Relaxed structures: P21/c Ba3P14(010) on Fm-3m ScN(100)

1 cell of Ba3P14(010) on 6 of ScN(100), with [100] along [011]; the film is strained by −2.5% and −4.4% in the plane and +3.3% along its normal. The learned potential PET-MAD placed the film on the substrate, for up to three pairs of terminations. DFT then relaxed up to 6 Å on each side of the interface, with the rest of the substrate held and the rest of the film rigid, and the same atoms of each slab alone.

The interface (9 Ba, 60 N, 42 P and 60 Sc atoms), relaxed in r2SCAN+rVV10:
171
Lattice="6.3688 0 0 0 9.5532 0 0 0 56" pbc="T T F"
Sc 1.592 1.591 6.54
Sc 4.777 1.591 6.54
N 0 3.183 6.513
N 3.185 3.183 6.513
Sc 1.592 4.775 6.54
Sc 4.777 4.775 6.54
N 0 6.367 6.513
N 3.185 6.367 6.513
Sc 1.592 7.96 6.54
Sc 4.777 7.96 6.54
N 0 9.552 6.513
N 3.185 9.552 6.513
Sc 0.003 0 8.713
Sc 3.187 0 8.713
N 1.591 1.591 8.697
N 4.775 1.591 8.697
Sc 0.003 3.185 8.713
Sc 3.187 3.185 8.713
N 1.591 4.775 8.697
N 4.775 4.775 8.697
Sc 0.003 6.369 8.713
Sc 3.187 6.369 8.713
N 1.591 7.96 8.697
N 4.775 7.96 8.697
N 0 0 10.932
N 3.184 0 10.932
Sc 1.592 1.592 10.932
Sc 4.777 1.592 10.932
N 0 3.184 10.932
N 3.184 3.184 10.932
Sc 1.592 4.777 10.932
Sc 4.777 4.777 10.932
N 0 6.369 10.932
N 3.184 6.369 10.932
Sc 1.592 7.961 10.932
Sc 4.777 7.961 10.932
Sc 0 0 13.184
Sc 3.184 0 13.184
N 1.592 1.592 13.184
N 4.777 1.592 13.184
Sc 0 3.184 13.184
Sc 3.184 3.184 13.184
N 1.592 4.777 13.184
N 4.777 4.777 13.184
Sc 0 6.369 13.184
Sc 3.184 6.369 13.184
N 1.592 7.961 13.184
N 4.777 7.961 13.184
N 0 0 15.436
N 3.184 0 15.436
Sc 1.592 1.592 15.436
Sc 4.777 1.592 15.436
N 0 3.184 15.436
N 3.184 3.184 15.436
Sc 1.592 4.777 15.436
Sc 4.777 4.777 15.436
N 0 6.369 15.436
N 3.184 6.369 15.436
Sc 1.592 7.961 15.436
Sc 4.777 7.961 15.436
Sc 0 0 17.687
Sc 3.184 0 17.687
N 1.592 1.592 17.687
N 4.777 1.592 17.687
Sc 0 3.184 17.687
Sc 3.184 3.184 17.687
N 1.592 4.777 17.687
N 4.777 4.777 17.687
Sc 0 6.369 17.687
Sc 3.184 6.369 17.687
N 1.592 7.961 17.687
N 4.777 7.961 17.687
N 0 0 19.939
N 3.184 0 19.939
Sc 1.592 1.592 19.939
Sc 4.777 1.592 19.939
N 0 3.184 19.939
N 3.184 3.184 19.939
Sc 1.592 4.777 19.939
Sc 4.777 4.777 19.939
N 0 6.369 19.939
N 3.184 6.369 19.939
Sc 1.592 7.961 19.939
Sc 4.777 7.961 19.939
N 1.592 1.594 22.181
N 4.779 1.594 22.201
Sc 0.003 3.187 22.18
Sc 3.183 3.186 22.179
N 1.593 4.766 22.18
N 4.779 4.77 22.169
Sc 0 6.364 22.176
Sc 3.19 6.366 22.181
N 1.596 7.967 22.167
N 4.778 7.962 22.163
Sc 0.005 9.549 22.177
Sc 3.183 9.548 22.179
N 3.195 0.024 24.421
N 6.364 0.01 24.437
Sc 1.585 1.595 24.433
Sc 4.784 1.591 24.402
Sc 1.596 4.781 24.429
Sc 4.781 4.777 24.433
N 0.012 6.364 24.414
N 3.186 6.356 24.407
Sc 1.593 7.941 24.413
Sc 4.79 7.947 24.416
N 3.192 3.166 24.454
N 6.362 3.166 24.457
N 1.646 7.971 26.543
N 4.739 7.977 26.531
N 1.586 1.59 26.647
Sc 3.176 3.201 26.618
N 1.594 4.773 26.616
N 4.764 4.771 26.574
Sc 3.201 6.382 26.636
Sc 0.017 9.515 26.625
Sc 3.175 9.524 26.562
Sc 0 3.202 26.665
Sc 0.034 6.343 26.651
N 4.78 1.574 26.873
P 6.081 7.785 28.952
P 4.356 6.573 29.516
P 5.41 4.615 29.751
Ba 4.873 1.042 29.964
P 1.07 7.358 30.571
P 0.524 5.272 31.157
P 4.095 7.457 31.537
P 6.066 7.032 32.325
P 0.94 1.269 32.422
Ba 3.528 4.455 32.408
P 2.989 1.292 33.096
P 6.273 2.95 33.448
P 6.068 0.833 34.277
Ba 2.191 7.85 34.294
P 1.321 3.935 34.728
P 2.622 2.205 35.111
P 4.32 5.593 35.333
P 1.135 0.819 35.908
P 5.804 6.981 36.126
P 4.538 8.735 36.533
Ba 5.365 3.036 36.948
P 2.898 5.647 36.963
P 3.134 7.743 37.809
P 6.176 6.022 38.082
P 4.154 6.031 38.803
Ba 0.31 9.074 38.968
P 2.846 2.556 39.155
P 0.821 2.568 39.87
P 3.858 0.835 40.139
P 4.093 2.927 41.004
Ba 1.633 5.545 41.004
P 2.449 9.393 41.409
P 1.186 1.595 41.824
P 5.857 7.764 42.042
P 2.666 2.982 42.626
P 4.374 6.376 42.839
P 5.637 4.62 43.25
Ba 4.831 0.775 43.65
P 0.916 7.722 43.679
P 0.705 5.604 44.511
P 3.977 7.317 44.814
P 6.007 7.308 45.492
Ba 3.488 4.182 45.587
P 0.922 1.364 45.994
P 3.005 1.256 46.562
P 0.038 3.094 47.138
Ba 1.98 7.995 47.578
P 6.203 1.047 48.035
P 1.644 4.028 48.203
P 2.869 2.232 48.559
P 1.38 0.911 49.495

The strained slab of P21/c Ba3P14(010) alone (9 Ba and 42 P atoms), relaxed in r2SCAN+rVV10:
51
Lattice="6.3688 0 0 0 9.5532 0 0 0 34.56" pbc="T T F"
P 5.706 7.6 6.779
P 4.201 6.29 7.673
P 5.423 4.503 8.05
P 0.864 7.474 8.265
Ba 5.082 0.503 8.665
P 0.636 5.439 9.165
P 4.032 7.283 9.684
P 6.1 7.179 10.303
Ba 3.554 4.365 10.64
P 1.057 1.264 10.758
P 3.088 1.235 11.443
P 0.003 2.957 11.741
Ba 2.224 7.778 12.549
P 6.152 0.838 12.582
P 1.41 3.922 13.039
P 2.7 2.181 13.415
P 4.397 5.569 13.638
P 1.212 0.795 14.212
P 5.881 6.957 14.43
P 4.616 8.71 14.838
Ba 5.443 3.012 15.253
P 2.976 5.623 15.268
P 3.212 7.719 16.113
P 6.253 5.998 16.387
P 4.232 6.007 17.108
Ba 0.388 9.05 17.273
P 2.924 2.532 17.46
P 0.898 2.544 18.175
P 3.936 0.81 18.444
P 4.171 2.903 19.309
Ba 1.711 5.52 19.308
P 2.526 9.368 19.714
P 1.264 1.57 20.129
P 5.935 7.74 20.347
P 2.744 2.958 20.931
P 4.452 6.352 21.143
P 5.715 4.595 21.555
Ba 4.908 0.751 21.955
P 0.994 7.698 21.983
P 0.782 5.58 22.815
P 4.055 7.293 23.119
P 6.085 7.284 23.797
Ba 3.566 4.158 23.892
P 0.999 1.34 24.299
P 3.083 1.232 24.867
P 0.116 3.07 25.443
Ba 2.058 7.971 25.883
P 6.281 1.023 26.34
P 1.721 4.003 26.508
P 2.946 2.208 26.864
P 1.458 0.887 27.799
